Relaxed structures: P63/mmc Zr(0001) on Im-3 IrAs3(110)

11 cells of Zr(0001) on 2 of IrAs3(110), with [5-4-10] along [001]; the film is strained by +4.4% and −2.1% in the plane and −1.1% along its normal. The learned potential PET-MAD placed the film on the substrate, for up to three pairs of terminations. DFT then relaxed up to 6 Å on each side of the interface, with the rest of the substrate held and the rest of the film rigid, and the same atoms of each slab alone.

The interface (As96Ir32Zr55), relaxed in r2SCAN+rVV10:
183
Lattice="4.9031 6.9341 0 -9.8062 6.9341 0 0 0 48" pbc="T T F"
Ir -6.118 7.034 6.6
Ir 1.237 7.034 6.6
As -7.35 8.952 7.112
As 0.005 8.952 7.112
As -3.147 3.751 7.179
As -5.599 10.685 7.179
As -7.265 5.174 7.432
As 0.09 5.174 7.432
As -1.155 2.348 8.43
As -3.607 9.282 8.43
As -4.828 7.156 8.496
As 2.527 7.156 8.496
Ir 1.21 1.759 9.242
As -8.753 6.207 9.174
As -1.398 6.207 9.174
Ir -1.241 8.693 9.242
As -5.856 4.181 9.317
As 1.498 4.181 9.317
Ir -3.627 5.164 9.267
Ir -6.079 12.098 9.267
As -6.423 8.202 10.226
As 0.932 8.202 10.226
As -2.538 3.272 10.277
As -4.99 10.206 10.277
As 0.047 5.165 11.048
As -2.405 12.099 11.048
As 0.03 1.555 11.398
As -3.898 6.378 11.408
As 3.457 6.379 11.408
As -2.422 8.489 11.398
Ir -1.226 3.467 12.287
Ir -6.129 6.934 12.287
Ir 1.226 6.934 12.287
Ir -3.677 10.401 12.287
As -2.486 5.375 13.159
As -8.348 7.486 13.159
As -0.993 7.486 13.159
As -4.938 12.309 13.159
As -2.486 1.758 13.504
As -4.938 8.692 13.504
As 0.035 3.666 14.375
As -5.896 5.679 14.375
As 1.458 5.679 14.375
As -2.417 10.6 14.375
As -3.91 2.765 15.247
As -6.362 9.699 15.247
As -0.993 0.702 15.332
Ir 1.226 1.734 15.29
Ir -3.677 5.2 15.29
Ir 3.677 5.201 15.29
As -3.445 7.636 15.332
Ir -1.226 8.668 15.29
As -1.458 4.722 16.204
As -7.389 6.735 16.204
As -0.035 6.735 16.204
As -3.91 11.656 16.204
As -2.417 1.709 17.076
As -4.869 8.643 17.076
As 0.993 2.915 17.42
As -4.869 5.026 17.42
As 2.486 5.026 17.42
As -1.458 9.849 17.42
Ir -1.226 3.467 18.292
Ir -6.129 6.934 18.292
Ir 1.226 6.934 18.292
Ir -3.677 10.401 18.292
As -3.445 4.019 19.164
As -7.389 8.842 19.164
As -0.035 8.842 19.164
As -5.896 10.953 19.164
As -7.389 5.225 19.509
As -0.035 5.225 19.509
As -0.993 2.212 20.38
As -4.869 7.133 20.38
As 2.486 7.133 20.38
As -3.445 9.146 20.38
Ir 1.226 1.734 21.295
As -5.896 4.169 21.337
As 1.458 4.169 21.337
Ir -3.677 5.2 21.295
Ir 3.677 5.201 21.295
As -8.813 6.232 21.252
As -1.458 6.232 21.252
Ir -1.226 8.668 21.295
As -2.486 3.268 22.209
As -6.362 8.189 22.209
As 0.993 8.189 22.209
As -4.938 10.202 22.209
As -7.32 5.176 23.081
As 0.035 5.176 23.081
As 0.035 1.559 23.425
As -3.91 6.382 23.425
As 3.445 6.382 23.425
As -2.417 8.493 23.425
Ir -1.226 3.467 24.297
Ir -6.129 6.934 24.297
Ir 1.226 6.934 24.297
Ir -3.677 10.401 24.297
As -4.927 12.334 25.146
As -2.482 5.362 25.183
As -8.347 7.48 25.166
As -1.014 7.453 25.187
As -5.026 8.752 25.47
As -2.544 1.798 25.565
As 1.502 5.646 26.333
As -2.351 10.546 26.304
As 0.13 3.64 26.354
As -5.804 5.623 26.387
As -6.396 9.797 27.21
As 0.764 9.778 27.196
Ir -3.619 5.183 27.306
Ir 3.706 5.285 27.253
As -3.628 7.654 27.3
Ir -8.505 8.625 27.271
Ir -1.379 8.592 27.303
As -0.992 0.809 27.401
As -3.826 11.613 28.011
As -7.223 6.739 28.281
As -1.499 4.238 28.352
As 0.173 6.8 28.393
As -5.062 8.736 29.205
As 1.445 8.725 29.303
As 2.603 5.353 29.456
Zr -2.366 6.559 29.501
Ir -1.103 2.081 29.605
As -1.779 9.406 29.616
As 1.463 2.321 29.71
Zr -4.615 13.374 29.93
Ir -3.974 10.773 30.281
Zr 0.113 4.835 30.576
Zr -6.588 7.443 31.144
Zr -2.73 3.553 31.281
Zr -6.496 10.615 31.343
Zr 2.592 7.113 31.447
Zr -0.249 8.358 31.522
As -4.153 5.9 31.604
Zr -3.474 8.549 31.633
Zr -1.608 11.282 31.596
Zr 0.353 1.875 32.013
Zr -1.755 6.21 33.227
Zr 1.411 5.029 33.623
Zr -4.62 10.613 33.687
Zr -1.198 3.306 34.007
Zr -4.184 4.214 33.958
Zr -7.448 5.891 33.96
Zr 4.198 6.635 33.962
Zr -4.711 7.328 33.995
Zr 1.421 8.135 33.98
Zr -7.378 8.962 33.993
Zr -1.878 9.309 34.029
Zr 0.301 1.747 36.442
Zr -2.82 3.008 36.442
Zr -5.94 4.269 36.442
Zr -0.145 4.899 36.442
Zr -3.265 6.16 36.442
Zr 2.529 6.79 36.442
Zr -6.385 7.42 36.442
Zr -0.591 8.051 36.442
Zr -3.711 9.312 36.442
Zr -6.831 10.572 36.442
Zr -4.157 12.463 36.442
Zr -0.995 3.163 39.034
Zr -4.115 4.423 39.034
Zr 1.679 5.054 39.034
Zr -7.236 5.684 39.034
Zr -1.441 6.315 39.034
Zr 4.354 6.945 39.034
Zr -4.561 7.575 39.034
Zr 1.233 8.206 39.034
Zr -7.681 8.836 39.034
Zr -1.887 9.466 39.034
Zr -5.007 10.727 39.034
Zr 0.259 1.754 41.437
Zr -2.861 3.015 41.437
Zr -5.981 4.276 41.437
Zr -0.186 4.906 41.437
Zr -3.307 6.167 41.437
Zr 2.488 6.797 41.437
Zr -6.427 7.428 41.437
Zr -0.632 8.058 41.437
Zr -3.752 9.319 41.437
Zr -6.872 10.579 41.437
Zr -4.198 12.47 41.437

The strained slab of P63/mmc Zr(0001) alone (Zr55), relaxed in r2SCAN+rVV10:
55
Lattice="4.9031 6.9341 0 -9.8062 6.9341 0 0 0 23.04" pbc="T T F"
Zr 0.36 1.783 6.536
Zr -2.76 3.044 6.536
Zr -5.88 4.304 6.536
Zr -0.086 4.935 6.536
Zr -3.206 6.196 6.536
Zr 2.589 6.826 6.536
Zr -6.326 7.456 6.536
Zr -0.531 8.087 6.536
Zr -3.652 9.347 6.536
Zr -6.772 10.608 6.536
Zr -4.097 12.499 6.536
Zr -0.961 3.194 8.92
Zr -4.081 4.455 8.92
Zr 1.714 5.085 8.92
Zr -7.201 5.715 8.92
Zr -1.406 6.346 8.92
Zr 4.388 6.976 8.92
Zr -4.527 7.607 8.92
Zr 1.268 8.237 8.92
Zr -7.647 8.867 8.92
Zr -1.852 9.498 8.92
Zr -4.972 10.758 8.92
Zr 0.363 1.806 11.516
Zr -2.757 3.067 11.516
Zr -5.877 4.328 11.516
Zr -0.083 4.958 11.516
Zr -3.203 6.219 11.516
Zr 2.592 6.849 11.516
Zr -6.323 7.479 11.516
Zr -0.528 8.11 11.516
Zr -3.648 9.371 11.516
Zr -6.769 10.631 11.516
Zr -4.094 12.522 11.516
Zr -0.933 3.222 14.107
Zr -4.053 4.482 14.107
Zr 1.742 5.113 14.107
Zr -7.173 5.743 14.107
Zr -1.378 6.374 14.107
Zr 4.416 7.004 14.107
Zr -4.499 7.634 14.107
Zr 1.296 8.265 14.107
Zr -7.619 8.895 14.107
Zr -1.824 9.525 14.107
Zr -4.944 10.786 14.107
Zr 0.322 1.813 16.511
Zr -2.798 3.074 16.511
Zr -5.918 4.335 16.511
Zr -0.124 4.965 16.511
Zr -3.244 6.226 16.511
Zr 2.551 6.856 16.511
Zr -6.364 7.487 16.511
Zr -0.57 8.117 16.511
Zr -3.69 9.378 16.511
Zr -6.81 10.638 16.511
Zr -4.136 12.529 16.511

The interface (As96Ir32Zr55), relaxed in r2SCAN+rVV10:
183
Lattice="4.9031 6.9341 0 -9.8062 6.9341 0 0 0 48" pbc="T T F"
As 1.724 3.835 6.626
Ir -3.674 5.108 6.56
As -0.727 10.769 6.626
Ir -6.125 12.042 6.56
As -6.649 8.445 7.342
As 0.706 8.445 7.342
As -2.595 3.237 7.384
As -5.046 10.171 7.384
As -7 4.961 8.223
As 0.355 4.961 8.223
As 0.091 1.532 8.322
As -2.361 8.466 8.322
As -3.924 6.472 8.453
As 3.431 6.472 8.453
Ir -1.178 3.449 9.333
Ir -6.157 6.96 9.318
Ir 1.198 6.96 9.318
Ir -3.63 10.383 9.333
As -2.471 5.376 10.176
As -8.397 7.486 10.155
As -1.043 7.486 10.155
As -4.922 12.31 10.176
As -2.477 1.761 10.53
As -4.929 8.695 10.53
As 0.047 3.671 11.416
As -5.899 5.69 11.405
As 1.456 5.69 11.405
As -2.405 10.605 11.416
As -0.993 0.702 12.345
Ir 1.226 1.734 12.303
As -3.91 2.765 12.261
Ir -3.677 5.2 12.303
Ir 3.677 5.201 12.303
As -3.445 7.636 12.345
Ir -1.226 8.668 12.303
As -6.362 9.699 12.261
As -1.458 4.722 13.217
As -7.389 6.735 13.217
As -0.035 6.735 13.217
As -3.91 11.656 13.217
As -2.417 1.709 14.089
As -4.869 8.643 14.089
As 0.993 2.915 14.434
As -4.869 5.026 14.434
As 2.486 5.026 14.434
As -1.458 9.849 14.434
Ir -1.226 3.467 15.306
Ir -6.129 6.934 15.306
Ir 1.226 6.934 15.306
Ir -3.677 10.401 15.306
As -3.445 4.019 16.177
As -7.389 8.842 16.177
As -0.035 8.842 16.177
As -5.896 10.953 16.177
As -7.389 5.225 16.522
As -0.035 5.225 16.522
As -0.993 2.212 17.394
As -4.869 7.133 17.394
As 2.486 7.133 17.394
As -3.445 9.146 17.394
Ir 1.226 1.734 18.308
Ir -3.677 5.2 18.308
Ir 3.677 5.201 18.308
As -8.813 6.232 18.266
As -1.458 6.232 18.266
Ir -1.226 8.668 18.308
As -5.896 4.169 18.351
As 1.458 4.169 18.351
As -2.486 3.268 19.222
As -6.362 8.189 19.222
As 0.993 8.189 19.222
As -4.938 10.202 19.222
As -7.32 5.176 20.094
As 0.035 5.176 20.094
As 0.035 1.559 20.439
As -3.91 6.382 20.439
As 3.445 6.382 20.439
As -2.417 8.493 20.439
Ir -1.226 3.467 21.311
Ir -6.129 6.934 21.311
Ir 1.226 6.934 21.311
Ir -3.677 10.401 21.311
As -2.486 5.375 22.182
As -8.348 7.486 22.182
As -0.993 7.486 22.182
As -4.938 12.309 22.182
As -2.486 1.758 22.527
As -4.938 8.692 22.527
As 0.035 3.666 23.399
As -5.896 5.679 23.399
As 1.458 5.679 23.399
As -2.417 10.6 23.399
Ir 1.226 1.734 24.313
As -3.91 2.765 24.271
Ir -3.677 5.2 24.313
Ir 3.677 5.201 24.313
Ir -1.226 8.668 24.313
As -6.362 9.699 24.271
As -0.993 0.702 24.356
As -3.445 7.636 24.356
As -1.461 4.708 25.236
As -7.388 6.743 25.23
As -0.034 6.719 25.205
As -3.916 11.664 25.261
As 2.466 8.645 26.073
As -4.845 8.665 26.117
As 1.006 2.941 26.389
As -4.923 5.056 26.436
As -1.525 9.905 26.426
As 2.543 5.032 26.457
Ir 1.261 6.908 27.226
Ir -1.26 3.42 27.281
Ir -6.142 6.977 27.302
Ir -3.728 10.438 27.382
As -0.012 8.868 28.018
As -7.301 8.978 28.101
As -3.584 4.015 28.248
As -5.932 10.991 28.357
As 0.287 4.905 28.717
As -7.522 5.426 28.664
As -4.8 13.783 28.941
As -1.869 2.437 29.535
Ir 0.522 2.357 29.502
As -1.631 6.06 29.494
As 2.159 7.01 29.467
As -3.416 9.167 29.526
As -5.082 7.17 29.576
Ir -1.104 8.381 30.066
Zr -4.257 11.674 30.83
Zr 2.327 4.044 30.887
Zr -7.779 7.676 30.891
Zr -6.06 5.052 31.138
Zr -3.918 2.803 31.224
Zr -0.786 3.86 31.545
Zr -3.186 6.257 31.516
Zr 0.339 6.713 31.535
Zr 3.736 7.429 31.471
Zr -5.267 8.951 31.662
Zr -2.255 9.374 32.089
Zr 3.785 5.494 33.707
Zr -7.792 6.224 33.686
Zr 1.661 8.228 33.91
Zr -7.116 9.472 33.887
Zr -0.17 1.789 34.044
Zr -5.408 3.903 34.01
Zr -2.476 4.417 33.951
Zr 0.793 5.032 33.954
Zr -4.731 7.051 33.98
Zr -1.433 7.395 34.066
Zr -3.926 10.272 34.07
Zr -3.822 3.014 36.471
Zr -0.702 3.644 36.471
Zr 2.418 4.275 36.471
Zr -6.051 5.535 36.471
Zr -2.93 6.166 36.471
Zr 0.19 6.796 36.471
Zr 3.31 7.426 36.471
Zr -8.279 8.057 36.471
Zr -5.159 8.687 36.471
Zr -2.039 9.318 36.471
Zr -4.268 11.839 36.471
Zr -0.24 1.873 39.063
Zr -2.468 4.394 39.063
Zr 0.652 5.024 39.063
Zr 3.772 5.655 39.063
Zr -7.817 6.285 39.063
Zr -4.697 6.915 39.063
Zr -1.577 7.546 39.063
Zr 1.543 8.176 39.063
Zr -6.926 9.437 39.063
Zr -3.806 10.067 39.063
Zr -0.685 10.698 39.063
Zr -3.842 3.05 41.466
Zr -0.722 3.681 41.466
Zr 2.398 4.311 41.466
Zr -6.071 5.572 41.466
Zr -2.951 6.202 41.466
Zr 0.169 6.833 41.466
Zr 3.29 7.463 41.466
Zr -8.3 8.093 41.466
Zr -5.179 8.724 41.466
Zr -2.059 9.354 41.466
Zr -4.288 11.876 41.466
